Relaxed point defects in Mg3Pt4Al (P4/mmm)

Each is one defect in a periodic cell, named by the atoms that it adds and removes. Nearby atoms may have rearranged, and its site needn't be the most stable one. Unless it was free, the lattice is the bulk crystal's, which may come from another functional.

One Mg vacancy (Al10Mg29Pt40), relaxed in r2SCAN:
79
Lattice="-2.9376 8.8128 0 -8.8128 -2.9376 0 2.9376 0 14.1085" pbc="T T T"
Mg -5.881 -0.005 0.028
Mg -8.817 2.944 0.032
Mg -2.933 2.931 0.029
Mg -5.869 5.881 0.028
Mg -5.875 2.937 0.053
Pt -7.369 -1.495 1.737
Pt -1.444 1.443 1.739
Pt -10.309 4.433 1.738
Pt -4.382 7.371 1.738
Pt -4.405 -1.468 1.817
Pt -7.361 1.448 1.817
Pt -4.386 1.45 1.817
Pt -7.363 4.425 1.816
Pt -4.389 4.427 1.817
Pt -1.47 4.406 1.818
Mg -8.809 -0.171 3.569
Mg -5.859 -0.018 3.561
Mg -2.768 0.004 3.571
Mg -8.831 2.922 3.559
Mg -5.876 2.938 3.553
Mg -2.921 2.953 3.562
Mg -8.983 5.872 3.569
Mg -5.892 5.894 3.562
Mg -2.943 6.046 3.57
Pt -7.341 -1.464 5.516
Pt -4.409 -1.469 5.46
Pt -7.352 1.468 5.457
Pt -4.407 1.463 5.46
Pt -1.473 1.473 5.518
Pt -7.347 4.413 5.459
Pt -4.401 4.408 5.458
Pt -1.47 4.407 5.457
Pt -4.411 7.339 5.518
Pt -1.465 7.34 5.516
Al -5.879 -0.003 7.038
Al 0 0 7.049
Al -8.815 2.941 7.037
Al -5.876 2.938 7.023
Al -2.935 2.935 7.037
Al -5.872 5.878 7.038
Al -2.944 -0.003 7.052
Al -0.002 2.944 7.052
Al -8.807 5.878 7.054
Al -2.935 5.87 7.052
Pt -7.343 -1.469 8.642
Pt -4.406 -1.469 8.626
Pt -7.341 1.472 8.619
Pt -4.409 1.471 8.616
Pt -1.469 1.468 8.641
Pt -7.341 4.404 8.619
Pt -4.408 4.403 8.617
Pt -1.468 4.406 8.625
Pt -4.405 7.343 8.642
Pt -1.467 7.344 8.641
Mg -5.873 0.006 10.546
Mg -2.938 0.005 10.547
Mg -5.87 2.936 10.544
Mg -2.94 2.938 10.543
Mg -0.004 2.941 10.548
Mg -5.871 5.872 10.546
Mg -2.939 5.868 10.547
Mg 0.001 5.871 10.547
Mg -0.004 0.001 10.552
Mg -8.81 5.875 10.551
Pt -4.398 -1.46 12.313
Pt -7.343 1.469 12.328
Pt -4.402 1.477 12.338
Pt -1.479 1.475 12.336
Pt 1.461 1.478 12.311
Pt -7.333 4.398 12.313
Pt -4.399 4.4 12.338
Pt -1.475 4.399 12.337
Pt -4.408 7.342 12.325
Pt -1.476 7.334 12.311
Mg -5.879 0.008 14.105
Mg -0.009 -0.003 14.1
Mg -8.814 5.875 14.054
Mg -5.866 5.88 14.105
Mg 0.003 5.867 14.104

One Pt vacancy (Al10Mg30Pt39), relaxed in r2SCAN:
79
Lattice="-2.9376 8.8128 0 -8.8128 -2.9376 0 2.9376 0 14.1085" pbc="T T T"
Mg -8.815 0 0.01
Mg -5.875 0.001 0.013
Mg -2.936 0 0.016
Mg 0 0.001 0.01
Mg -8.812 2.937 0.015
Mg -5.88 2.935 0.01
Mg -2.935 2.932 0.01
Mg -8.812 5.875 0.011
Mg -5.878 5.879 0.011
Mg -2.933 5.878 0.011
Pt -4.42 -1.466 1.813
Pt -7.346 1.454 1.811
Pt -4.41 1.465 1.802
Pt -1.454 1.468 1.813
Pt -10.28 4.421 1.811
Pt -7.348 4.41 1.797
Pt -4.406 4.407 1.792
Pt -1.466 4.402 1.802
Pt -4.401 7.348 1.801
Pt -7.345 -1.467 1.857
Mg -8.818 -0.007 3.636
Mg -5.884 0.005 3.636
Mg -2.936 0 3.576
Mg 0.009 -0.004 3.637
Mg -8.813 2.938 3.574
Mg -5.886 2.945 3.574
Mg -2.946 2.93 3.575
Mg -8.808 5.881 3.633
Mg -5.869 5.883 3.573
Mg -2.929 5.869 3.575
Pt -4.359 -1.436 5.494
Pt -1.517 1.436 5.499
Pt -7.38 1.516 5.499
Pt -4.458 1.486 5.477
Pt -4.407 4.407 5.48
Pt -1.487 4.355 5.479
Pt -7.329 4.457 5.482
Pt -4.355 7.328 5.482
Pt -1.434 7.297 5.497
Al -5.932 -0.034 6.936
Al 0.057 0.035 6.939
Al 0.032 2.882 6.942
Al -8.848 5.932 6.937
Al -2.938 0 7.059
Al -8.813 2.937 7.063
Al -2.952 2.922 7.06
Al -5.892 2.951 7.058
Al -5.861 5.891 7.056
Al -2.92 5.862 7.059
Pt -7.342 -1.468 8.507
Pt -4.41 -1.464 8.615
Pt -7.349 1.463 8.622
Pt -4.433 1.451 8.599
Pt -1.464 1.462 8.624
Pt -7.36 4.434 8.601
Pt -4.407 4.407 8.636
Pt -1.454 4.381 8.603
Pt -4.38 7.359 8.6
Pt -1.462 7.351 8.625
Mg -5.876 -0.004 10.533
Mg -2.941 -0.004 10.527
Mg 0.005 0.001 10.529
Mg -5.883 2.935 10.526
Mg -2.937 2.927 10.526
Mg 0.004 2.935 10.529
Mg -8.81 5.882 10.535
Mg -5.879 5.886 10.53
Mg -2.931 5.876 10.526
Mg 0.001 5.877 10.524
Pt -4.403 -1.467 12.347
Pt -7.346 1.471 12.322
Pt -4.407 1.469 12.323
Pt -1.469 1.467 12.319
Pt 1.467 1.468 12.313
Pt -7.342 4.404 12.323
Pt -4.406 4.405 12.312
Pt -1.469 4.407 12.323
Pt -4.405 7.345 12.324
Pt -1.468 7.341 12.32

One Al vacancy (Al9Mg30Pt40), relaxed in r2SCAN:
79
Lattice="-2.9376 8.8128 0 -8.8128 -2.9376 0 2.9376 0 14.1085" pbc="T T T"
Mg -8.811 -2.938 -0.001
Mg -8.812 0.004 -0.001
Mg -5.877 0.003 0.001
Mg -2.94 0 0.001
Mg -8.811 2.937 0.001
Mg -5.878 2.938 -0.001
Mg -2.94 2.94 0.001
Mg -8.811 5.873 -0.001
Mg -5.876 5.871 0.001
Mg -2.935 5.873 -0.001
Pt -7.342 -1.466 1.789
Pt -4.407 -1.47 1.796
Pt -7.343 1.472 1.803
Pt -4.411 1.47 1.802
Pt -1.472 1.473 1.789
Pt -10.279 4.404 1.79
Pt -7.34 4.405 1.802
Pt -4.408 4.404 1.802
Pt -1.469 4.406 1.799
Pt -4.408 7.342 1.788
Mg -8.815 0.001 3.579
Mg -5.888 -0.011 3.601
Mg -2.941 -0.002 3.577
Mg -0.001 0 3.57
Mg -5.875 2.938 3.595
Mg -2.928 2.924 3.601
Mg -8.823 2.951 3.601
Mg -8.811 5.878 3.579
Mg -5.863 5.887 3.6
Mg -2.936 5.873 3.579
Pt -7.372 -1.491 5.469
Pt -4.406 -1.468 5.5
Pt -1.449 1.442 5.472
Pt -7.362 1.471 5.499
Pt -4.411 1.452 5.5
Pt -7.342 4.424 5.499
Pt -4.389 4.404 5.499
Pt -1.469 4.406 5.501
Pt -4.381 7.365 5.47
Pt -1.491 7.371 5.469
Al -5.902 -0.026 7.054
Al -2.857 -0.006 7.056
Al -5.875 2.938 7.054
Al -2.913 2.91 7.055
Al -0.005 2.855 7.055
Al -8.838 2.965 7.053
Al -8.894 5.882 7.053
Al -5.848 5.901 7.055
Al -2.933 5.957 7.054
Pt -7.369 -1.49 8.639
Pt -4.407 -1.47 8.608
Pt -1.447 1.442 8.64
Pt -7.361 1.472 8.609
Pt -4.409 1.451 8.61
Pt -7.34 4.423 8.609
Pt -4.388 4.404 8.61
Pt -1.469 4.407 8.608
Pt -4.378 7.366 8.639
Pt -1.488 7.371 8.637
Mg -5.888 -0.011 10.508
Mg -2.94 -0.003 10.53
Mg 0.001 0 10.538
Mg -5.875 2.937 10.514
Mg -2.927 2.924 10.508
Mg -0.002 2.94 10.529
Mg -8.81 5.878 10.531
Mg -5.862 5.886 10.508
Mg -2.935 5.874 10.529
Mg -0.01 5.889 10.508
Pt -4.405 -1.468 12.312
Pt -7.343 1.472 12.307
Pt -4.41 1.47 12.306
Pt -1.471 1.471 12.318
Pt 1.471 1.471 12.32
Pt -7.339 4.405 12.307
Pt -4.407 4.403 12.306
Pt -1.469 4.406 12.309
Pt -4.409 7.341 12.32
Pt -1.466 7.34 12.32
